Relaxed structures from a DFT study of Mo(NH2)Br4 adsorbed on Mo/N-terminated β-Mo2N(001)

They can include metastable forms and reference structures, such as a clean host or a free molecule. Learned potentials proposed many of the starting structures, and made any amorphous part.

A slab (Br4H2Mo73N37, net moment 0.8 μB), relaxed in rev-vdW-DF2 with the first 72 atoms held:
116
Lattice="12.0037 0 0 -3.0009 9.0027 0 0 0 27.5" pbc="T T F"
Mo 1.511 1.5 6
Mo 7.512 1.5 6
Mo -1.49 4.501 6
Mo 4.511 4.501 6
Mo 1.51 7.502 6
Mo 7.512 7.502 6
N 0.01 0 6.094
N 6.012 0 6.094
N 3.011 3.001 6.094
N 9.013 3.001 6.094
N 0.01 6.002 6.094
N 6.012 6.002 6.094
Mo 4.511 1.5 6.189
Mo 10.513 1.5 6.189
Mo 1.511 4.501 6.189
Mo 7.512 4.501 6.189
Mo -1.49 7.502 6.189
Mo 4.511 7.502 6.189
Mo 3.011 0 7.997
Mo 9.013 0 7.997
Mo 0.01 3.001 7.997
Mo 6.012 3.001 7.997
Mo 3.011 6.002 7.997
Mo 9.013 6.002 7.997
N 1.511 1.5 8.091
N 7.512 1.5 8.091
N -1.49 4.501 8.091
N 4.511 4.501 8.091
N 1.51 7.502 8.091
N 7.512 7.502 8.091
Mo 0.01 0 8.185
Mo 6.012 0 8.185
Mo 3.011 3.001 8.185
Mo 9.013 3.001 8.185
Mo 0.01 6.002 8.185
Mo 6.012 6.002 8.185
Mo 4.511 1.5 9.993
Mo 10.513 1.5 9.993
Mo 1.511 4.501 9.993
Mo 7.512 4.501 9.993
Mo -1.49 7.502 9.993
Mo 4.511 7.502 9.993
N 3.011 0 10.088
N 9.013 0 10.088
N 0.01 3.001 10.088
N 6.012 3.001 10.088
N 3.011 6.002 10.088
N 9.013 6.002 10.088
Mo 1.511 1.5 10.182
Mo 7.512 1.5 10.182
Mo -1.49 4.501 10.182
Mo 4.511 4.501 10.182
Mo 1.51 7.502 10.182
Mo 7.512 7.502 10.182
Mo 0.01 0 11.99
Mo 6.012 0 11.99
Mo 3.011 3.001 11.99
Mo 9.013 3.001 11.99
Mo 0.01 6.002 11.99
Mo 6.012 6.002 11.99
N 4.511 1.5 12.084
N 10.513 1.5 12.084
N 1.511 4.501 12.084
N 7.512 4.501 12.084
N -1.49 7.502 12.084
N 4.511 7.502 12.084
Mo 3.011 0 12.178
Mo 9.013 0 12.178
Mo 0.01 3.001 12.178
Mo 6.012 3.001 12.178
Mo 3.011 6.002 12.178
Mo 9.013 6.002 12.178
N 3.016 2.992 14.042
N 0.004 6.008 14.04
N 3.028 8.993 14.047
N -0.001 0.014 14.054
N 9.012 3.005 14.061
Mo 4.497 4.494 14.106
N 6.015 6.002 14.053
Mo 1.503 7.487 14.111
Mo 1.522 1.522 14.159
Mo 7.515 1.496 14.166
Mo -1.479 4.521 14.158
Mo 1.518 4.508 14.227
Mo 7.505 7.498 14.166
Mo 4.511 1.472 14.26
Mo 10.486 1.483 14.259
Mo 7.519 4.511 14.271
Mo -1.491 7.526 14.258
Mo 4.538 7.52 14.253
Mo 3.012 0.001 15.973
Mo 6.028 0.022 16.042
Mo 9.029 0.015 15.966
Mo 6.02 3.006 15.969
Mo 3.001 5.983 16.047
Mo 9.011 6.003 15.986
Mo 8.998 8.963 16.042
Mo 0.043 3.046 16.104
Mo 2.939 3.034 16.116
Mo 8.964 2.983 16.054
Mo 0.053 5.94 16.113
Mo 6.04 6.019 16.053
N 4.564 4.479 16.184
N 1.504 7.544 16.195
N 1.488 1.445 16.271
N 10.443 4.497 16.263
N 7.518 1.481 16.361
N 7.5 7.51 16.361
N 0.043 3.052 18.224
Mo 1.536 4.526 18.209
Br 3.34 2.681 18.627
Br -0.3 6.344 18.626
Br 3.4 6.372 18.57
H 0.343 2.188 18.689
H -0.819 3.364 18.685
Br 1.394 4.388 20.785

A slab (Br4H2Mo73N37, net moment 0.8 μB), relaxed in rev-vdW-DF2 with the first 72 atoms held:
116
Lattice="12.0037 0 0 -3.0009 9.0027 0 0 0 27.5" pbc="T T F"
Mo 1.511 1.5 6
Mo 7.512 1.5 6
Mo -1.49 4.501 6
Mo 4.511 4.501 6
Mo 1.51 7.502 6
Mo 7.512 7.502 6
N 0.01 0 6.094
N 6.012 0 6.094
N 3.011 3.001 6.094
N 9.013 3.001 6.094
N 0.01 6.002 6.094
N 6.012 6.002 6.094
Mo 4.511 1.5 6.189
Mo 10.513 1.5 6.189
Mo 1.511 4.501 6.189
Mo 7.512 4.501 6.189
Mo -1.49 7.502 6.189
Mo 4.511 7.502 6.189
Mo 3.011 0 7.997
Mo 9.013 0 7.997
Mo 0.01 3.001 7.997
Mo 6.012 3.001 7.997
Mo 3.011 6.002 7.997
Mo 9.013 6.002 7.997
N 1.511 1.5 8.091
N 7.512 1.5 8.091
N -1.49 4.501 8.091
N 4.511 4.501 8.091
N 1.51 7.502 8.091
N 7.512 7.502 8.091
Mo 0.01 0 8.185
Mo 6.012 0 8.185
Mo 3.011 3.001 8.185
Mo 9.013 3.001 8.185
Mo 0.01 6.002 8.185
Mo 6.012 6.002 8.185
Mo 4.511 1.5 9.993
Mo 10.513 1.5 9.993
Mo 1.511 4.501 9.993
Mo 7.512 4.501 9.993
Mo -1.49 7.502 9.993
Mo 4.511 7.502 9.993
N 3.011 0 10.088
N 9.013 0 10.088
N 0.01 3.001 10.088
N 6.012 3.001 10.088
N 3.011 6.002 10.088
N 9.013 6.002 10.088
Mo 1.511 1.5 10.182
Mo 7.512 1.5 10.182
Mo -1.49 4.501 10.182
Mo 4.511 4.501 10.182
Mo 1.51 7.502 10.182
Mo 7.512 7.502 10.182
Mo 0.01 0 11.99
Mo 6.012 0 11.99
Mo 3.011 3.001 11.99
Mo 9.013 3.001 11.99
Mo 0.01 6.002 11.99
Mo 6.012 6.002 11.99
N 4.511 1.5 12.084
N 10.513 1.5 12.084
N 1.511 4.501 12.084
N 7.512 4.501 12.084
N -1.49 7.502 12.084
N 4.511 7.502 12.084
Mo 3.011 0 12.178
Mo 9.013 0 12.178
Mo 0.01 3.001 12.178
Mo 6.012 3.001 12.178
Mo 3.011 6.002 12.178
Mo 9.013 6.002 12.178
N -0.001 0.013 14.041
N 3.023 2.994 14.049
N 0.009 6.001 14.036
N 6.012 0 14.055
Mo 1.508 1.48 14.12
N 8.997 3.018 14.051
N 6.009 6.004 14.053
Mo 7.526 7.515 14.118
Mo 7.51 1.498 14.167
Mo -1.478 4.533 14.162
Mo 4.52 4.497 14.163
Mo -1.489 7.5 14.23
Mo 1.487 7.487 14.151
Mo 4.541 1.522 14.252
Mo 10.501 1.522 14.256
Mo 1.505 4.487 14.265
Mo 7.483 4.481 14.254
Mo 4.514 7.509 14.268
Mo 9.008 0.005 15.979
Mo 0.01 2.992 15.966
Mo 3.012 3.038 16.042
Mo 6.012 3 15.965
Mo 9.007 2.984 16.042
Mo 3.027 5.998 15.969
Mo 6.033 0.007 16.053
Mo 5.974 5.989 16.051
Mo 9.029 6.038 16.055
Mo -2.943 8.967 16.117
Mo -0.012 8.976 16.051
N 1.52 1.544 16.208
Mo -0.067 6.067 16.171
N 1.571 7.47 16.25
N 7.452 7.515 16.201
N -1.481 4.453 16.267
N 7.502 1.514 16.354
N 4.522 4.485 16.36
Mo -1.521 7.542 18.222
N -0.035 6.035 18.279
Br 3.326 0.322 18.577
Br 11.628 0.414 18.621
Br 8.675 5.723 18.584
H -0.358 5.188 18.76
H 0.814 6.353 18.76
Br -1.388 7.417 20.798

A slab (Br4H2Mo73N37, net moment 0.8 μB), relaxed in rev-vdW-DF2 with the first 72 atoms held:
116
Lattice="12.0037 0 0 -3.0009 9.0027 0 0 0 27.5" pbc="T T F"
Mo 1.511 1.5 6
Mo 7.512 1.5 6
Mo -1.49 4.501 6
Mo 4.511 4.501 6
Mo 1.51 7.502 6
Mo 7.512 7.502 6
N 0.01 0 6.094
N 6.012 0 6.094
N 3.011 3.001 6.094
N 9.013 3.001 6.094
N 0.01 6.002 6.094
N 6.012 6.002 6.094
Mo 4.511 1.5 6.189
Mo 10.513 1.5 6.189
Mo 1.511 4.501 6.189
Mo 7.512 4.501 6.189
Mo -1.49 7.502 6.189
Mo 4.511 7.502 6.189
Mo 3.011 0 7.997
Mo 9.013 0 7.997
Mo 0.01 3.001 7.997
Mo 6.012 3.001 7.997
Mo 3.011 6.002 7.997
Mo 9.013 6.002 7.997
N 1.511 1.5 8.091
N 7.512 1.5 8.091
N -1.49 4.501 8.091
N 4.511 4.501 8.091
N 1.51 7.502 8.091
N 7.512 7.502 8.091
Mo 0.01 0 8.185
Mo 6.012 0 8.185
Mo 3.011 3.001 8.185
Mo 9.013 3.001 8.185
Mo 0.01 6.002 8.185
Mo 6.012 6.002 8.185
Mo 4.511 1.5 9.993
Mo 10.513 1.5 9.993
Mo 1.511 4.501 9.993
Mo 7.512 4.501 9.993
Mo -1.49 7.502 9.993
Mo 4.511 7.502 9.993
N 3.011 0 10.088
N 9.013 0 10.088
N 0.01 3.001 10.088
N 6.012 3.001 10.088
N 3.011 6.002 10.088
N 9.013 6.002 10.088
Mo 1.511 1.5 10.182
Mo 7.512 1.5 10.182
Mo -1.49 4.501 10.182
Mo 4.511 4.501 10.182
Mo 1.51 7.502 10.182
Mo 7.512 7.502 10.182
Mo 0.01 0 11.99
Mo 6.012 0 11.99
Mo 3.011 3.001 11.99
Mo 9.013 3.001 11.99
Mo 0.01 6.002 11.99
Mo 6.012 6.002 11.99
N 4.511 1.5 12.084
N 10.513 1.5 12.084
N 1.511 4.501 12.084
N 7.512 4.501 12.084
N -1.49 7.502 12.084
N 4.511 7.502 12.084
Mo 3.011 0 12.178
Mo 9.013 0 12.178
Mo 0.01 3.001 12.178
Mo 6.012 3.001 12.178
Mo 3.011 6.002 12.178
Mo 9.013 6.002 12.178
N -0.002 0.006 14.049
N 3.022 2.987 14.041
N 0.012 6.003 14.036
N 3.028 8.986 14.05
Mo 1.513 1.521 14.119
N 9.014 3.001 14.055
Mo 4.498 4.488 14.119
N 6.016 5.998 14.053
Mo 7.514 1.503 14.166
Mo -1.466 4.519 14.154
Mo 1.509 4.503 14.23
Mo 1.501 7.472 14.16
Mo 7.505 7.506 14.163
Mo 4.523 1.479 14.256
Mo 10.484 1.479 14.251
Mo 7.509 4.494 14.268
Mo -1.485 7.517 14.264
Mo 4.541 7.522 14.253
Mo 3.011 0.007 15.965
Mo 6.019 0.017 16.042
Mo 9.013 0.001 15.964
Mo 6.017 2.996 15.98
Mo 8.996 6.005 15.969
Mo 9.012 8.966 16.041
Mo 0.033 3.027 16.051
Mo 2.964 3.038 16.117
Mo 8.992 2.996 16.052
Mo 2.995 5.966 16.055
Mo 6.048 6.017 16.051
N 1.503 1.458 16.206
N 4.572 4.49 16.202
Mo 0.084 5.934 16.171
N 10.452 4.533 16.253
N 1.502 7.551 16.264
N 7.524 1.489 16.354
N 7.502 7.52 16.359
Mo 1.541 4.463 18.221
N 0.051 5.966 18.278
Br 3.397 2.589 18.622
Br -0.301 2.677 18.578
Br 3.345 6.285 18.584
H -0.798 5.648 18.758
H 0.371 6.814 18.759
Br 1.41 4.588 20.798

A slab (Br4H2Mo73N37, net moment 0.8 μB), relaxed in rev-vdW-DF2 with the first 72 atoms held:
116
Lattice="12.0037 0 0 -3.0009 9.0027 0 0 0 27.5" pbc="T T F"
Mo 1.511 1.5 6
Mo 7.512 1.5 6
Mo -1.49 4.501 6
Mo 4.511 4.501 6
Mo 1.51 7.502 6
Mo 7.512 7.502 6
N 0.01 0 6.094
N 6.012 0 6.094
N 3.011 3.001 6.094
N 9.013 3.001 6.094
N 0.01 6.002 6.094
N 6.012 6.002 6.094
Mo 4.511 1.5 6.189
Mo 10.513 1.5 6.189
Mo 1.511 4.501 6.189
Mo 7.512 4.501 6.189
Mo -1.49 7.502 6.189
Mo 4.511 7.502 6.189
Mo 3.011 0 7.997
Mo 9.013 0 7.997
Mo 0.01 3.001 7.997
Mo 6.012 3.001 7.997
Mo 3.011 6.002 7.997
Mo 9.013 6.002 7.997
N 1.511 1.5 8.091
N 7.512 1.5 8.091
N -1.49 4.501 8.091
N 4.511 4.501 8.091
N 1.51 7.502 8.091
N 7.512 7.502 8.091
Mo 0.01 0 8.185
Mo 6.012 0 8.185
Mo 3.011 3.001 8.185
Mo 9.013 3.001 8.185
Mo 0.01 6.002 8.185
Mo 6.012 6.002 8.185
Mo 4.511 1.5 9.993
Mo 10.513 1.5 9.993
Mo 1.511 4.501 9.993
Mo 7.512 4.501 9.993
Mo -1.49 7.502 9.993
Mo 4.511 7.502 9.993
N 3.011 0 10.088
N 9.013 0 10.088
N 0.01 3.001 10.088
N 6.012 3.001 10.088
N 3.011 6.002 10.088
N 9.013 6.002 10.088
Mo 1.511 1.5 10.182
Mo 7.512 1.5 10.182
Mo -1.49 4.501 10.182
Mo 4.511 4.501 10.182
Mo 1.51 7.502 10.182
Mo 7.512 7.502 10.182
Mo 0.01 0 11.99
Mo 6.012 0 11.99
Mo 3.011 3.001 11.99
Mo 9.013 3.001 11.99
Mo 0.01 6.002 11.99
Mo 6.012 6.002 11.99
N 4.511 1.5 12.084
N 10.513 1.5 12.084
N 1.511 4.501 12.084
N 7.512 4.501 12.084
N -1.49 7.502 12.084
N 4.511 7.502 12.084
Mo 3.011 0 12.178
Mo 9.013 0 12.178
Mo 0.01 3.001 12.178
Mo 6.012 3.001 12.178
Mo 3.011 6.002 12.178
Mo 9.013 6.002 12.178
N 5.995 0.01 14.048
N 9.02 2.995 14.04
N 6.006 6.01 14.041
Mo 7.521 1.517 14.117
N 3.008 3 14.053
Mo 4.526 4.508 14.105
N 0.011 5.998 14.059
N -2.98 8.989 14.054
Mo 1.519 1.504 14.166
Mo 7.506 4.496 14.227
Mo 10.502 4.484 14.153
Mo 1.506 7.507 14.166
Mo 7.5 7.481 14.159
Mo 4.485 1.483 14.253
Mo 10.513 1.476 14.258
Mo 1.505 4.492 14.271
Mo -1.463 7.521 14.26
Mo 4.512 7.532 14.26
Mo 0.024 0.04 16.043
Mo 0.01 3.001 15.985
Mo 6.021 3.022 16.049
Mo 3.003 5.997 15.968
Mo -0.005 8.989 15.967
Mo 2.996 8.982 16.042
Mo 6.011 9.001 15.974
Mo 2.981 2.985 16.053
Mo 8.963 3.056 16.113
Mo 0.061 6.021 16.053
Mo 6.084 5.969 16.115
Mo 8.981 5.957 16.102
N 7.517 1.458 16.202
N 4.459 4.524 16.183
N -1.423 4.504 16.256
N 7.535 7.558 16.271
N 1.522 1.493 16.361
N 1.506 7.522 16.362
Mo 7.487 4.479 18.21
N 8.981 5.953 18.222
Br 5.621 2.637 18.572
Br 9.324 2.664 18.627
Br 5.682 6.324 18.626
H 9.842 5.637 18.684
H 8.681 6.817 18.687
Br 7.628 4.622 20.785

A slab (Br4H2Mo73N37), relaxed in rev-vdW-DF2 with the first 72 atoms held:
116
Lattice="12.0037 0 0 -3.0009 9.0027 0 0 0 27.5" pbc="T T F"
Mo 1.511 1.5 6
Mo 7.512 1.5 6
Mo -1.49 4.501 6
Mo 4.511 4.501 6
Mo 1.51 7.502 6
Mo 7.512 7.502 6
N 0.01 0 6.094
N 6.012 0 6.094
N 3.011 3.001 6.094
N 9.013 3.001 6.094
N 0.01 6.002 6.094
N 6.012 6.002 6.094
Mo 4.511 1.5 6.189
Mo 10.513 1.5 6.189
Mo 1.511 4.501 6.189
Mo 7.512 4.501 6.189
Mo -1.49 7.502 6.189
Mo 4.511 7.502 6.189
Mo 3.011 0 7.997
Mo 9.013 0 7.997
Mo 0.01 3.001 7.997
Mo 6.012 3.001 7.997
Mo 3.011 6.002 7.997
Mo 9.013 6.002 7.997
N 1.511 1.5 8.091
N 7.512 1.5 8.091
N -1.49 4.501 8.091
N 4.511 4.501 8.091
N 1.51 7.502 8.091
N 7.512 7.502 8.091
Mo 0.01 0 8.185
Mo 6.012 0 8.185
Mo 3.011 3.001 8.185
Mo 9.013 3.001 8.185
Mo 0.01 6.002 8.185
Mo 6.012 6.002 8.185
Mo 4.511 1.5 9.993
Mo 10.513 1.5 9.993
Mo 1.511 4.501 9.993
Mo 7.512 4.501 9.993
Mo -1.49 7.502 9.993
Mo 4.511 7.502 9.993
N 3.011 0 10.088
N 9.013 0 10.088
N 0.01 3.001 10.088
N 6.012 3.001 10.088
N 3.011 6.002 10.088
N 9.013 6.002 10.088
Mo 1.511 1.5 10.182
Mo 7.512 1.5 10.182
Mo -1.49 4.501 10.182
Mo 4.511 4.501 10.182
Mo 1.51 7.502 10.182
Mo 7.512 7.502 10.182
Mo 0.01 0 11.99
Mo 6.012 0 11.99
Mo 3.011 3.001 11.99
Mo 9.013 3.001 11.99
Mo 0.01 6.002 11.99
Mo 6.012 6.002 11.99
N 4.511 1.5 12.084
N 10.513 1.5 12.084
N 1.511 4.501 12.084
N 7.512 4.501 12.084
N -1.49 7.502 12.084
N 4.511 7.502 12.084
Mo 3.011 0 12.178
Mo 9.013 0 12.178
Mo 0.01 3.001 12.178
Mo 6.012 3.001 12.178
Mo 3.011 6.002 12.178
Mo 9.013 6.002 12.178
N 0.018 0.004 14.019
N 9.025 3.003 14.039
Mo -1.428 4.435 13.993
N 0.015 6.002 14.031
N 5.993 0.021 14.062
N 3.01 3.01 14.084
N 6.007 6.016 14.075
Mo 7.548 7.494 14.067
Mo 1.501 1.465 14.19
Mo 7.491 1.561 14.165
Mo 4.539 4.503 14.213
Mo 7.446 4.484 14.246
Mo 1.472 7.497 14.174
Mo 4.475 1.49 14.271
Mo 10.528 1.514 14.279
Mo 1.489 4.51 14.277
Mo 4.488 7.512 14.254
Mo -1.479 7.556 14.259
Mo 9.062 5.968 15.935
Mo 5.927 8.966 15.935
Mo 3.015 0.025 16.001
Mo 0.008 3.01 15.966
Mo 2.987 6.011 15.982
Mo 2.978 9.001 16.046
Mo 0.037 0.076 16.138
Mo 2.974 3.036 16.072
Mo 8.889 3.011 16.072
Mo 6.042 3.063 16.05
N -1.47 4.434 16.106
Mo 5.913 6.017 16.124
Mo -0.043 6.081 16.086
N 7.469 7.564 16.153
N 7.452 1.467 16.293
N 1.503 7.51 16.331
N 1.548 1.528 16.364
N 4.439 4.491 16.375
Mo 8.145 6.824 18.06
Br 7.56 3.922 18.222
N 8.677 8.88 18.246
Br 5.502 7.556 18.311
Br -1.149 6.529 18.451
H 10.915 0.45 18.624
H 0.487 0.011 18.86
Br 8.153 6.456 20.556
